Relaxed structures from a DFT study of an As dangling bond (backed by one As, one Ga and one In) near the interface of Al2O3 on As-terminated In0.5Ga0.5As(001)

They can include metastable forms and reference structures, such as a clean host or a free molecule. Learned potentials proposed many of the starting structures, and made any amorphous part.

A periodic cell (Al58As56Ga24H3In24O81, charge -1), relaxed in r2SCAN:
246
Lattice="11.849 0 0 0 11.7451 0 -0.5169 -0.4714 31.2563" pbc="T T T"
As 0.942 0.747 0.22
As 7.936 2.071 0.223
As 4.136 4.708 0.194
As 8.119 7.738 0.253
As 10.649 4.83 0.398
H 5.244 5.732 0.389
As 0.67 6.499 0.488
As 3.475 9.356 0.627
As 9.602 9.699 0.639
In 11.805 2.755 1.573
In 5.792 8.716 1.567
Ga 2.652 11.467 1.607
Ga 8.524 0.004 1.748
In 5.722 2.94 1.686
Ga 2.625 5.71 1.901
Ga 9.007 5.935 1.86
In 11.693 8.606 1.891
As 4.11 1.301 3.02
As 10.085 1.382 3.117
As 7.389 4.415 3.118
As 4.185 7.185 3.19
As 7.257 10.172 3.217
As 1.421 4.115 3.306
As 1.397 10.131 3.309
As 10.138 7.279 3.52
Ga 8.692 2.827 4.592
Ga 2.851 2.72 4.69
In 5.718 5.714 4.709
Ga 2.809 8.636 4.69
In 11.59 11.615 4.686
In 5.66 11.662 4.658
In 11.724 5.642 4.796
Ga 8.656 8.746 4.783
As 1.426 1.29 6.143
As 7.327 1.36 6.097
As 4.174 4.195 6.18
As 10.028 4.222 6.174
As 1.459 7.181 6.187
As 7.29 7.224 6.179
As 4.131 10.145 6.157
As 10.043 10.173 6.221
Ga 8.672 -0.094 7.627
In 11.68 2.771 7.626
Ga 2.8 5.692 7.629
Ga 8.678 5.745 7.626
Ga 2.764 11.578 7.648
In 5.768 2.764 7.678
In 5.72 8.696 7.675
In 11.67 8.651 7.651
As 4.147 1.289 9.124
As 10.066 1.321 9.089
As 1.414 4.26 9.094
As 7.334 4.287 9.12
As 4.137 7.165 9.094
As 10.045 7.192 9.112
As 1.414 10.121 9.127
As 7.335 10.179 9.111
Ga 8.728 2.81 10.548
In 5.752 -0.147 10.648
In 11.657 -0.14 10.588
Ga 2.781 2.789 10.566
In 5.712 5.731 10.617
In 11.633 5.697 10.585
Ga 2.769 8.603 10.578
Ga 8.694 8.704 10.591
As 1.389 1.371 12.029
As 7.373 1.397 12.044
As 1.369 7.161 12.04
As 7.31 7.225 12.045
As 4.178 10.032 12.027
As 4.13 4.228 12.08
As 10.081 4.191 12.075
As 10.08 10.153 12.071
Ga 2.776 -0.191 13.358
Ga 8.676 5.708 13.44
Ga 8.766 -0.026 13.519
Ga 2.687 5.657 13.526
In 5.799 2.829 13.59
In -0.189 8.648 13.561
In -0.161 2.784 13.653
In 5.744 8.626 13.657
As 4.139 1.228 14.809
As 9.993 7.118 14.91
As 1.434 10.208 14.88
As 7.427 10.256 14.924
As 3.989 7.115 14.986
As 7.326 4.412 15.072
As 10.142 1.316 15.182
As 1.381 4.265 15.173
In 5.614 -0.231 16.396
Ga 2.773 2.526 16.411
Ga 2.68 8.714 16.422
Ga 8.832 8.773 16.353
Ga 8.736 2.95 16.491
In 5.524 5.714 16.599
In -0.175 5.964 16.575
In -0.1 11.438 16.676
As 6.591 7.971 17.517
H 8.419 0.328 17.723
As 7.319 1.373 17.74
As 2.117 0.593 17.794
As 4.561 3.492 17.769
As 4.664 9.59 17.901
As 0.891 7.883 17.98
As 10.691 9.377 18
As 10.005 4.556 18.205
Al 2.993 3.965 19.426
O 9.585 -0.224 19.737
O 1.388 4.657 19.737
Al -0.19 3.756 19.837
O 6.875 5.882 19.817
Al 6.924 7.835 19.902
O -0.013 1.969 19.958
Al 8.634 5.698 19.951
Al 1.569 1.072 20.083
Al 7.461 1.741 20.156
O 6.945 9.599 20.19
O 4.485 0.372 20.318
O 8.766 7.471 20.399
Al 10.391 1.062 20.485
O 9.123 2.343 20.51
O 3.806 5.184 20.533
Al 8.316 10.671 20.502
Al 5.583 10.801 20.53
Al 4.503 1.99 20.733
O 2.733 2.525 20.678
O 6.109 2.807 20.694
O 7.093 0.166 20.901
Al 5.466 5.747 20.86
Al 2.098 5.882 20.983
O 5.456 7.51 21.082
O 1.141 -0.091 21.296
O 2.63 7.533 21.415
O 11.14 3.87 21.578
O 8.739 4.961 21.592
O 0.363 6.413 21.587
Al 9.851 8.254 21.632
O -0.309 8.915 21.849
O 9.127 9.879 21.867
Al 9.333 3.329 22.002
Al 4.145 8.322 21.99
O 4.724 10.04 21.98
O 10.494 0.75 22.267
Al 6.187 3.338 22.444
O 6.238 5.139 22.398
Al 1.077 7.867 22.378
Al 0.653 10.415 22.364
O 4.423 2.675 22.484
O 1.982 4.788 22.46
O 7.799 2.559 22.642
Al 0.186 5.002 22.603
Al 2.705 3.213 22.665
Al 7.929 5.913 22.896
O 9.294 7.173 22.973
O 1.927 9.413 23.036
Al 9.742 10.87 23.192
Al 11.418 1.86 23.311
O 1.243 2.444 23.28
Al 4.796 10.987 23.535
O 5.891 0.754 23.738
O 10.1 3.004 23.664
O 4.107 7.732 23.705
O 11.41 10.747 23.812
O 8.473 0.027 23.996
Al 7.474 1.484 24.001
O 3.532 0.526 24.087
O 1.238 7.302 24.081
O 7.096 7.069 24.216
O 6.119 3.161 24.303
O -0.402 5.176 24.297
O 6.134 10.009 24.34
Al 4.631 1.958 24.4
O 8.319 4.869 24.367
Al 2.587 8.573 24.543
O 9.063 9.442 24.523
O 3.222 3.313 24.589
Al 8.82 7.721 24.606
Al 5.4 7.196 24.764
O 3.77 9.982 24.828
Al 9.961 4.304 24.878
Al 7.715 10.446 24.932
O -0.023 1.42 24.995
Al 6.684 4.642 25.083
Al 1.538 2.414 25.173
O 5.122 5.492 25.253
Al 0.83 6.071 25.302
Al -0.123 -0.267 25.382
Al 3.023 -0.283 25.642
O 7.903 1.67 25.794
Al 3.61 4.62 25.78
O 2.493 5.912 25.927
O 9.576 6.968 25.949
O 1.359 10.755 25.928
Al 5.316 9.86 25.96
O 4.939 1.979 26.239
O 0.988 3.709 26.212
O 2.459 1.317 26.256
O 5.332 8.102 26.299
O 2.246 8.45 26.308
O 9.866 3.465 26.431
O 10.328 0.048 26.47
Al 9.534 1.674 26.58
O 7.108 10.265 26.572
Al 6.556 2.339 26.738
O 6.826 4.102 26.734
O 0.312 6.704 26.888
O 4.414 11.12 26.859
Al 10.606 7.544 27.222
O 11.154 9.247 27.252
Al 1.148 9.563 27.327
O 3.515 3.862 27.431
Al 3.505 2.041 27.508
Al 2.158 6.99 27.454
Al 1.11 3.664 27.952
Al 5.215 7.626 28.03
Al 10.629 10.822 27.972
O 3.843 6.534 28.237
Al 7.689 10.026 28.235
Al 9.698 3.714 28.28
Al 6.762 4.85 28.329
O 9.382 1.938 28.353
O 6.899 2.03 28.406
O 6.597 6.586 28.409
O 8.4 8.473 28.367
O 0.466 11.13 28.369
O 1.851 2.135 28.594
O 1.78 8.448 28.648
Al 4.752 11.223 28.623
O 11.359 4.108 28.664
O 8.471 4.917 28.746
O 1.692 5.293 28.688
O 9.051 11.119 28.7
O 10.351 6.762 28.82
O 4.709 9.163 28.769
O 4.453 1.344 28.88
Al 3.623 4.895 28.956
O 6.547 11.18 28.99
Al 8.446 6.864 29.08
Al 8.002 0.814 29.184
O 5.428 4.104 29.199
O 2.978 11.041 29.17
Al 1.556 0.465 29.334
Al -0.076 5.734 29.335
Al 3.066 9.278 29.573
Al 5.67 2.359 29.681
H 9.515 9.433 30.467

A periodic cell (Al58As56Ga24H3In24O81, net moment 1 μB), relaxed in r2SCAN:
246
Lattice="11.849 0 0 0 11.7451 0 -0.5169 -0.4714 31.2563" pbc="T T T"
As 0.934 0.745 0.225
As 7.938 2.071 0.234
As 4.137 4.716 0.208
As 8.117 7.745 0.259
As 10.657 4.851 0.41
H 5.246 5.741 0.391
As 0.68 6.516 0.501
As 3.471 9.362 0.638
As 9.6 9.706 0.643
In 11.809 2.766 1.568
In 5.793 8.727 1.565
Ga 2.653 11.479 1.607
In 5.723 2.952 1.689
Ga 8.521 0.013 1.751
Ga 2.628 5.725 1.911
Ga 9.008 5.952 1.867
In 11.694 8.623 1.892
As 4.107 1.317 3.021
As 10.084 1.399 3.114
As 7.39 4.429 3.118
As 4.185 7.203 3.194
As 7.253 10.185 3.218
As 1.418 4.127 3.307
As 1.398 10.148 3.312
As 10.138 7.299 3.523
Ga 8.692 2.845 4.585
In 5.657 -0.066 4.652
Ga 2.85 2.737 4.686
In 5.718 5.73 4.702
Ga 2.808 8.654 4.688
In 11.59 11.637 4.676
In 11.722 5.659 4.789
Ga 8.653 8.766 4.778
As 1.422 1.31 6.14
As 7.323 1.381 6.092
As 4.169 4.218 6.176
As 10.022 4.245 6.17
As 1.453 7.203 6.183
As 7.285 7.244 6.175
As 4.126 10.168 6.156
As 10.039 10.2 6.212
Ga 8.67 -0.069 7.613
In 11.677 2.796 7.611
Ga 2.795 5.717 7.615
Ga 8.672 5.769 7.614
In 11.663 8.68 7.631
Ga 2.76 11.604 7.639
In 5.764 2.789 7.662
In 5.715 8.718 7.661
As 4.139 1.324 9.116
As 10.06 1.351 9.081
As 1.407 4.288 9.084
As 7.325 4.313 9.113
As 4.126 7.194 9.085
As 10.035 7.225 9.097
As 1.403 10.15 9.117
As 7.331 10.203 9.097
Ga 2.775 2.826 10.549
Ga 8.722 2.84 10.53
In 5.753 -0.112 10.616
In 11.655 -0.103 10.571
In 11.626 5.734 10.554
In 5.699 5.757 10.598
Ga 2.755 8.634 10.555
Ga 8.681 8.727 10.57
As 1.38 1.416 12.02
As 7.368 1.426 12.031
As 1.354 7.193 12.03
As 7.29 7.256 12.034
As 4.167 10.073 11.992
As 10.069 4.24 12.052
As 4.117 4.265 12.078
As 10.073 10.181 12.051
Ga 2.785 -0.143 13.318
Ga 8.647 5.732 13.413
Ga 8.767 -0.003 13.484
Ga 2.669 5.697 13.511
In -0.203 8.684 13.535
In -0.166 2.853 13.622
In 5.794 2.86 13.565
In 5.706 8.66 13.616
As 4.137 1.265 14.794
As 1.438 10.254 14.832
As 9.978 7.137 14.896
As 7.38 10.31 14.888
As 3.958 7.163 14.979
As 10.114 1.391 15.14
As 7.316 4.44 15.062
As 1.371 4.314 15.181
Ga 8.62 8.695 16.256
In 5.605 -0.178 16.4
Ga 2.794 2.582 16.394
Ga 2.705 8.813 16.407
Ga 8.713 2.983 16.495
In -0.007 -0.083 16.557
In 5.487 5.724 16.553
In -0.23 5.961 16.596
As 6.54 7.961 17.538
As 10.742 9.458 17.582
H 8.441 0.349 17.746
As 2.173 0.628 17.792
As 7.332 1.387 17.759
As 4.58 3.526 17.752
As 0.81 7.99 17.922
As 4.66 9.626 17.896
As 10.011 4.539 18.227
Al 3.016 3.946 19.435
O 1.409 4.647 19.739
O 9.672 11.414 19.74
Al -0.167 3.735 19.846
O 6.9 5.893 19.831
O -0.003 1.945 19.948
Al 6.939 7.827 19.921
Al 8.658 5.698 19.969
Al 1.582 1.062 20.087
Al 7.458 1.745 20.182
O 6.964 9.591 20.188
O 4.515 0.352 20.32
O 8.808 7.48 20.384
Al 10.415 1.009 20.485
O 9.143 2.294 20.508
O 3.825 5.162 20.549
Al 8.345 10.653 20.513
Al 5.615 10.792 20.565
O 2.752 2.499 20.658
O 6.094 2.794 20.706
Al 4.5 1.957 20.782
O 7.132 0.153 20.903
Al 5.481 5.737 20.869
Al 2.121 5.848 21.013
O 5.465 7.503 21.084
O 1.146 -0.117 21.282
O 2.64 7.513 21.405
O 11.151 3.851 21.575
O 8.751 4.941 21.597
O 0.379 6.388 21.589
Al 9.854 8.231 21.669
O -0.305 8.894 21.841
O 9.124 9.852 21.889
Al 9.348 3.3 21.999
Al 4.149 8.309 22.001
O 4.743 10.025 21.993
O 10.507 0.721 22.271
O 6.247 5.121 22.4
Al 1.086 7.85 22.374
Al 0.658 10.399 22.366
O 4.418 2.656 22.505
Al 6.188 3.323 22.461
O 1.989 4.766 22.481
O 7.801 2.537 22.631
Al 0.188 4.982 22.613
Al 2.715 3.205 22.737
Al 7.932 5.879 22.916
O 9.285 7.148 22.987
O 1.939 9.394 23.025
Al 9.743 10.836 23.218
Al 11.421 1.828 23.327
O 1.244 2.419 23.297
Al 4.803 10.967 23.556
O 5.899 0.74 23.732
O 10.107 2.982 23.663
O 4.109 7.709 23.709
O 11.417 10.717 23.82
O 8.479 0.011 24.007
Al 7.481 1.47 24.008
O 3.541 0.505 24.103
O 1.237 7.292 24.077
O 7.094 7.037 24.231
O 6.128 3.143 24.309
O -0.4 5.158 24.303
Al 4.641 1.933 24.424
O 8.322 4.837 24.378
O 6.141 9.998 24.357
O 9.062 9.422 24.531
O 3.223 3.291 24.609
Al 8.81 7.7 24.625
Al 2.586 8.558 24.552
Al 5.395 7.171 24.778
O 3.774 9.959 24.836
Al 9.967 4.276 24.89
O -0.024 1.385 25.006
Al 7.72 10.434 24.954
Al 6.687 4.622 25.105
Al 1.53 2.38 25.201
O 5.118 5.466 25.262
Al 0.823 6.072 25.306
Al -0.124 -0.3 25.398
Al 3.028 -0.308 25.659
O 7.902 1.65 25.802
Al 3.606 4.603 25.802
O 2.481 5.887 25.929
O 1.364 10.727 25.933
O 9.573 6.947 25.959
Al 5.322 9.836 25.977
O 0.979 3.673 26.232
O 2.464 1.29 26.272
O 4.944 1.96 26.251
O 5.333 8.078 26.309
O 2.245 8.423 26.313
O 9.866 3.439 26.44
O 10.323 0.021 26.478
Al 9.531 1.649 26.596
O 7.112 10.242 26.589
Al 6.559 2.316 26.756
O 6.826 4.08 26.751
O 0.305 6.692 26.891
O 4.42 11.098 26.869
Al 10.597 7.528 27.237
O 11.153 9.229 27.258
Al 1.147 9.538 27.336
O 3.514 3.841 27.445
Al 3.503 2.021 27.528
Al 2.15 6.964 27.466
Al 1.103 3.643 27.971
Al 5.212 7.604 28.043
Al 10.628 10.801 27.986
O 3.84 6.509 28.24
Al 9.695 3.693 28.293
Al 6.76 4.831 28.348
Al 7.692 10.002 28.254
O 9.381 1.917 28.366
O 6.9 2.004 28.421
O 6.595 6.567 28.424
O 8.411 8.449 28.368
O 0.466 11.111 28.373
O 1.853 2.116 28.607
Al 4.753 11.201 28.636
O 11.354 4.087 28.683
O 1.685 5.277 28.696
O 1.779 8.426 28.656
O 9.051 11.099 28.714
O 8.47 4.896 28.76
O 10.351 6.741 28.832
O 4.706 9.142 28.777
O 4.455 1.322 28.893
Al 3.62 4.876 28.97
O 6.548 11.155 29.008
Al 8.447 6.845 29.094
Al 8.002 0.791 29.203
O 5.425 4.08 29.212
O 2.975 11.022 29.172
Al 1.554 0.445 29.342
Al -0.083 5.713 29.357
Al 3.062 9.26 29.58
Al 5.671 2.337 29.695
H 9.512 9.438 30.471

A periodic cell (Al58As56Ga24H3In24O81, charge +1), relaxed in r2SCAN:
246
Lattice="11.849 0 0 0 11.7451 0 -0.5169 -0.4714 31.2563" pbc="T T T"
As 0.928 0.732 0.232
As 7.942 2.065 0.247
As 4.136 4.715 0.216
As 8.12 7.742 0.262
As 10.651 4.849 0.414
H 5.242 5.742 0.404
As 0.675 6.512 0.503
As 9.6 9.705 0.647
As 3.483 9.379 0.655
In 11.804 2.762 1.568
In 5.812 8.739 1.553
Ga 2.649 11.49 1.629
In 5.721 2.952 1.686
Ga 8.522 0.012 1.754
Ga 2.618 5.721 1.909
Ga 9.006 5.95 1.872
In 11.693 8.622 1.89
As 4.106 1.324 3.026
As 10.079 1.404 3.116
As 7.384 4.431 3.116
As 4.169 7.217 3.177
As 7.253 10.188 3.224
As 1.411 4.126 3.307
As 1.388 10.149 3.316
As 10.135 7.302 3.523
Ga 8.687 2.85 4.584
In 5.652 -0.064 4.65
Ga 2.846 2.743 4.685
In 5.716 5.745 4.686
Ga 2.802 8.658 4.687
In 11.584 11.644 4.674
In 11.717 5.66 4.784
Ga 8.652 8.77 4.776
As 1.417 1.317 6.137
As 7.317 1.385 6.087
As 4.163 4.237 6.163
As 10.015 4.251 6.168
As 1.444 7.206 6.179
As 7.279 7.249 6.168
As 4.119 10.174 6.153
As 10.034 10.208 6.208
Ga 8.664 -0.063 7.603
In 5.762 2.804 7.646
In 11.672 2.801 7.603
Ga 2.788 5.724 7.606
Ga 8.664 5.775 7.606
In 5.709 8.723 7.65
In 11.658 8.688 7.62
Ga 2.756 11.612 7.632
As 4.133 1.342 9.102
As 10.05 1.361 9.073
As 1.4 4.295 9.075
As 7.317 4.323 9.106
As 4.116 7.203 9.073
As 10.027 7.236 9.085
As 1.396 10.16 9.108
As 7.325 10.21 9.084
Ga 2.771 2.837 10.537
Ga 8.712 2.849 10.517
In 11.613 5.739 10.534
Ga 2.749 8.644 10.537
In 5.753 -0.096 10.592
In 11.649 -0.092 10.556
In 5.683 5.764 10.581
Ga 8.671 8.735 10.551
As 1.371 1.429 12.008
As 7.362 1.436 12.021
As 10.058 4.254 12.04
As 1.345 7.198 12.009
As 7.275 7.263 12.014
As 4.163 10.091 11.964
As 10.063 10.19 12.035
As 4.107 4.276 12.071
Ga 2.787 -0.128 13.29
Ga 8.626 5.74 13.388
Ga 8.764 0.005 13.464
Ga 2.65 5.707 13.492
In -0.212 8.685 13.5
In -0.177 2.869 13.607
In 5.788 2.872 13.551
In 5.7 8.68 13.583
As 4.132 1.277 14.777
As 1.417 10.281 14.791
As 9.957 7.149 14.874
As 7.365 10.332 14.872
As 3.947 7.176 14.952
As 10.097 1.408 15.128
As 7.31 4.45 15.053
As 1.366 4.32 15.178
Ga 8.533 8.666 16.222
Ga 2.804 8.915 16.331
In 5.608 -0.146 16.39
Ga 2.8 2.587 16.388
In 0.006 -0.021 16.535
Ga 8.683 2.975 16.49
In 5.468 5.726 16.527
In 11.527 5.88 16.579
As 6.508 7.956 17.54
As 10.746 9.469 17.45
As 4.582 3.544 17.732
As 0.728 8.055 17.698
H 8.44 0.352 17.758
As 2.186 0.616 17.78
As 7.326 1.386 17.784
As 4.657 9.646 17.874
As 9.992 4.504 18.252
Al 3.026 3.944 19.433
O 1.418 4.65 19.741
O 9.706 11.391 19.731
O 6.901 5.904 19.832
O 0.008 1.94 19.942
Al -0.152 3.729 19.858
Al 6.938 7.834 19.928
Al 8.656 5.703 19.981
Al 1.59 1.055 20.077
Al 7.463 1.751 20.217
O 6.968 9.605 20.179
O 4.554 0.341 20.32
O 8.813 7.488 20.38
Al 10.431 0.999 20.487
O 9.156 2.285 20.511
Al 8.371 10.648 20.511
O 2.768 2.478 20.6
O 3.833 5.156 20.553
Al 5.66 10.811 20.635
O 6.082 2.788 20.715
Al 4.494 1.942 20.801
O 7.173 0.153 20.938
Al 5.484 5.742 20.875
Al 2.135 5.835 21.029
O 5.465 7.512 21.085
O 1.158 -0.127 21.271
O 2.645 7.509 21.4
O 11.159 3.848 21.581
O 8.754 4.939 21.602
O 0.39 6.383 21.59
Al 9.863 8.226 21.677
O -0.294 8.888 21.836
O 9.134 9.846 21.891
Al 9.354 3.297 22.004
Al 4.149 8.311 22.013
O 4.759 10.025 22.017
O 10.52 0.717 22.272
O 6.248 5.121 22.401
Al 1.094 7.846 22.379
Al 0.668 10.397 22.367
O 4.402 2.654 22.512
Al 6.18 3.324 22.468
O 1.994 4.764 22.497
O 7.799 2.535 22.622
Al 0.189 4.982 22.623
Al 2.723 3.221 22.811
Al 7.933 5.875 22.928
O 9.292 7.142 22.99
O 1.952 9.389 23.024
Al 9.747 10.823 23.229
Al 11.423 1.823 23.339
O 1.25 2.414 23.32
Al 4.806 10.963 23.583
O 5.901 0.739 23.726
O 10.108 2.98 23.668
O 4.113 7.702 23.716
O 11.425 10.709 23.821
O 8.486 0.009 24.009
Al 7.486 1.468 24.007
O 3.548 0.499 24.124
O 1.24 7.29 24.082
O 7.099 7.042 24.227
O 6.128 3.138 24.311
O -0.397 5.154 24.312
Al 4.649 1.922 24.444
O 8.32 4.831 24.386
O 6.149 10.003 24.377
O 9.068 9.423 24.532
O 3.233 3.289 24.636
Al 8.814 7.7 24.628
Al 2.591 8.554 24.563
Al 5.403 7.167 24.786
Al 9.969 4.273 24.899
O 3.779 9.95 24.85
O -0.03 1.373 25.017
Al 7.731 10.438 24.97
Al 6.691 4.608 25.121
Al 1.52 2.363 25.231
O 5.127 5.462 25.273
Al 0.823 6.074 25.315
Al -0.125 -0.316 25.406
Al 3.031 -0.319 25.678
O 7.905 1.643 25.805
Al 3.615 4.603 25.826
O 2.48 5.879 25.937
O 1.367 10.716 25.939
O 9.578 6.943 25.959
Al 5.333 9.83 25.996
O 2.467 1.28 26.29
O 4.952 1.948 26.264
O 0.976 3.659 26.252
O 5.342 8.071 26.318
O 2.247 8.413 26.323
O 9.868 3.431 26.446
O 10.321 0.007 26.484
Al 9.536 1.639 26.601
O 7.123 10.238 26.604
Al 6.567 2.3 26.772
O 6.827 4.065 26.764
O 0.305 6.687 26.901
O 4.425 11.088 26.885
Al 10.595 7.523 27.245
O 11.156 9.223 27.265
Al 1.149 9.528 27.346
Al 3.506 2.013 27.545
O 3.522 3.833 27.46
Al 2.152 6.954 27.478
Al 1.104 3.633 27.99
Al 10.633 10.793 27.996
Al 5.217 7.593 28.051
O 3.844 6.499 28.246
Al 9.698 3.683 28.3
Al 7.7 9.993 28.269
O 9.386 1.906 28.372
O 6.907 1.992 28.435
Al 6.764 4.819 28.36
O 6.599 6.555 28.431
O 8.417 8.438 28.371
O 0.473 11.102 28.38
O 1.86 2.108 28.624
O 11.355 4.078 28.697
O 1.687 5.271 28.705
O 1.781 8.415 28.666
O 9.059 11.09 28.73
Al 4.759 11.192 28.653
O 8.473 4.886 28.768
O 10.35 6.732 28.837
O 4.71 9.129 28.79
O 4.46 1.312 28.906
Al 3.625 4.868 28.984
O 6.554 11.144 29.024
Al 8.45 6.834 29.097
Al 8.01 0.781 29.216
O 5.43 4.07 29.227
O 2.981 11.011 29.189
Al 1.558 0.434 29.354
Al -0.082 5.708 29.359
Al 3.065 9.248 29.588
Al 5.677 2.327 29.707
H 9.508 9.437 30.474

A periodic cell (Al58As56Ga24H3In24O81, charge +1), relaxed in HSE06:
246
Lattice="11.849 0 0 0 11.7451 0 -0.5169 -0.4714 31.2563" pbc="T T T"
As 0.916 0.734 0.227
As 4.152 4.723 0.218
As 7.951 2.073 0.251
As 8.111 7.748 0.276
As 10.655 4.848 0.409
H 5.256 5.752 0.408
As 0.666 6.51 0.509
As 3.452 9.341 0.648
As 9.59 9.696 0.654
In 11.805 2.764 1.56
In 5.785 8.734 1.556
Ga 2.648 11.476 1.601
In 5.713 2.945 1.686
Ga 8.518 0.008 1.755
Ga 2.624 5.73 1.905
Ga 9.001 5.944 1.866
In 11.687 8.621 1.886
As 4.102 1.314 3.015
As 10.084 1.4 3.108
As 7.378 4.42 3.11
As 4.185 7.207 3.184
As 7.239 10.184 3.212
As 1.406 4.129 3.296
As 1.387 10.145 3.301
As 10.134 7.297 3.515
In 5.649 -0.068 4.641
Ga 8.686 2.843 4.574
Ga 2.84 2.737 4.673
In 5.712 5.73 4.684
Ga 2.8 8.653 4.673
In 11.585 11.635 4.66
In 11.713 5.658 4.773
Ga 8.643 8.765 4.764
As 1.408 1.311 6.128
As 7.309 1.381 6.08
As 4.118 10.172 6.145
As 4.163 4.224 6.16
As 10.017 4.248 6.16
As 1.437 7.204 6.168
As 7.272 7.242 6.161
As 10.034 10.203 6.195
Ga 8.662 -0.066 7.592
In 5.754 2.795 7.638
In 11.667 2.798 7.59
Ga 2.784 5.721 7.592
Ga 8.661 5.77 7.595
In 5.705 8.719 7.635
In 11.653 8.684 7.605
Ga 2.752 11.61 7.622
As 4.133 1.336 9.101
As 10.052 1.358 9.066
As 1.393 4.292 9.065
As 7.308 4.316 9.099
As 4.116 7.2 9.065
As 10.029 7.232 9.077
As 1.385 10.155 9.099
As 7.317 10.205 9.075
In 11.646 -0.094 10.544
Ga 2.767 2.839 10.527
Ga 8.708 2.845 10.509
In 11.611 5.736 10.52
Ga 2.746 8.644 10.524
Ga 8.667 8.729 10.538
In 5.751 -0.1 10.581
In 5.679 5.76 10.567
As 1.361 1.432 11.999
As 7.355 1.43 12.019
As 10.058 4.255 12.031
As 1.34 7.193 12
As 7.265 7.261 12.005
As 4.162 10.091 11.957
As 10.064 10.187 12.026
As 4.108 4.276 12.068
Ga 2.786 -0.118 13.273
Ga 8.619 5.738 13.379
Ga 8.763 -0.001 13.456
In 5.785 2.87 13.542
Ga 2.647 5.707 13.486
In -0.212 8.683 13.48
In -0.182 2.872 13.592
In 5.692 8.679 13.565
As 4.131 1.281 14.778
As 1.408 10.289 14.775
As 9.955 7.149 14.865
As 3.955 7.177 14.948
As 7.35 10.329 14.866
As 10.095 1.416 15.122
As 7.301 4.449 15.051
As 1.355 4.317 15.176
Ga 8.491 8.642 16.204
Ga 2.841 8.954 16.301
In 5.613 -0.134 16.383
Ga 2.8 2.591 16.39
In 0.035 0.028 16.507
Ga 8.674 2.976 16.493
In 5.458 5.722 16.521
In 11.491 5.845 16.565
As 10.769 9.479 17.344
As 6.484 7.955 17.548
As 0.696 8.071 17.594
As 4.593 3.542 17.73
H 8.446 0.353 17.765
As 2.205 0.598 17.776
As 7.328 1.382 17.794
As 4.665 9.658 17.866
As 9.993 4.494 18.27
Al 3.037 3.938 19.44
O 9.717 11.39 19.733
O 1.431 4.646 19.752
O 6.908 5.916 19.844
O 0.013 1.937 19.94
Al -0.137 3.725 19.873
Al 6.939 7.839 19.937
Al 8.661 5.712 19.995
Al 1.591 1.043 20.072
Al 7.468 1.749 20.232
O 6.975 9.611 20.185
O 4.573 0.333 20.332
O 8.82 7.495 20.385
Al 10.438 0.997 20.496
O 9.161 2.283 20.521
Al 8.382 10.653 20.515
O 2.781 2.459 20.572
O 3.844 5.154 20.558
O 6.082 2.777 20.727
Al 5.679 10.814 20.665
Al 4.495 1.932 20.809
Al 5.49 5.746 20.883
O 7.187 0.151 20.951
Al 2.151 5.826 21.043
O 5.468 7.514 21.094
O 1.142 -0.138 21.263
O 2.654 7.505 21.404
O 11.172 3.843 21.593
O 8.763 4.939 21.61
O 0.409 6.37 21.599
Al 9.856 8.229 21.692
O -0.296 8.872 21.84
O 9.144 9.854 21.894
Al 9.361 3.295 22.013
Al 4.152 8.313 22.024
O 4.768 10.025 22.034
O 10.527 0.724 22.28
O 6.256 5.115 22.402
Al 1.101 7.839 22.38
Al 0.656 10.389 22.365
O 4.398 2.654 22.515
Al 6.181 3.318 22.476
O 2.01 4.761 22.509
O 7.802 2.535 22.63
Al 0.207 4.973 22.636
Al 2.738 3.23 22.854
Al 7.935 5.864 22.938
O 9.271 7.148 22.995
O 1.948 9.387 23.018
Al 9.74 10.82 23.245
Al 11.434 1.83 23.34
O 1.258 2.428 23.331
Al 4.806 10.965 23.601
O 5.905 0.744 23.737
O 10.118 2.983 23.672
O 4.113 7.707 23.723
O 11.419 10.702 23.824
O 8.483 0.011 24.023
Al 7.487 1.472 24.018
O 3.558 0.5 24.139
O 1.244 7.293 24.081
O 7.091 7.02 24.248
O 6.13 3.141 24.315
O -0.388 5.155 24.322
O 8.327 4.828 24.395
O 6.142 10.008 24.392
Al 4.657 1.919 24.465
O 9.049 9.422 24.526
Al 8.802 7.699 24.636
Al 2.587 8.559 24.564
O 3.243 3.288 24.652
Al 5.394 7.163 24.799
Al 9.976 4.269 24.907
O 3.775 9.951 24.857
O -0.011 1.363 25.006
Al 7.723 10.442 24.98
Al 6.688 4.619 25.121
Al 1.525 2.355 25.244
O 5.116 5.459 25.277
Al 0.82 6.097 25.323
Al -0.121 -0.317 25.408
Al 3.036 -0.319 25.689
O 7.904 1.65 25.812
Al 3.607 4.605 25.844
O 2.469 5.877 25.946
O 1.369 10.718 25.94
O 9.584 6.965 25.961
Al 5.332 9.826 26.009
O 2.477 1.277 26.299
O 4.956 1.957 26.275
O 0.985 3.644 26.265
O 5.337 8.069 26.326
O 2.235 8.412 26.316
O 10.333 0.027 26.491
O 9.87 3.43 26.453
Al 9.529 1.647 26.618
O 7.123 10.229 26.61
Al 6.569 2.317 26.777
O 6.826 4.08 26.765
O 0.301 6.7 26.908
O 4.429 11.088 26.888
Al 10.59 7.535 27.256
O 11.154 9.235 27.269
Al 1.146 9.53 27.347
O 3.519 3.835 27.472
Al 2.148 6.961 27.483
Al 3.507 2.017 27.558
Al 1.113 3.635 27.998
Al 10.64 10.806 28.001
Al 5.211 7.595 28.062
O 3.84 6.501 28.249
Al 9.7 3.689 28.313
Al 7.705 9.995 28.274
O 9.384 1.915 28.381
O 6.911 1.999 28.436
Al 6.764 4.829 28.364
O 6.596 6.563 28.442
O 8.423 8.443 28.381
O 0.481 11.104 28.38
O 1.868 2.109 28.631
O 11.36 4.08 28.696
O 1.685 5.273 28.713
O 1.791 8.428 28.658
O 9.061 11.097 28.724
Al 4.764 11.197 28.655
O 8.472 4.895 28.767
O 10.349 6.735 28.841
O 4.712 9.135 28.791
O 4.469 1.315 28.91
Al 3.622 4.873 28.992
O 6.559 11.147 29.023
Al 8.449 6.843 29.113
Al 8.007 0.783 29.22
O 5.435 4.074 29.228
O 2.991 11.021 29.194
Al 1.563 0.436 29.36
Al -0.087 5.707 29.365
Al 3.068 9.259 29.592
Al 5.683 2.333 29.707
H 9.488 9.436 30.481
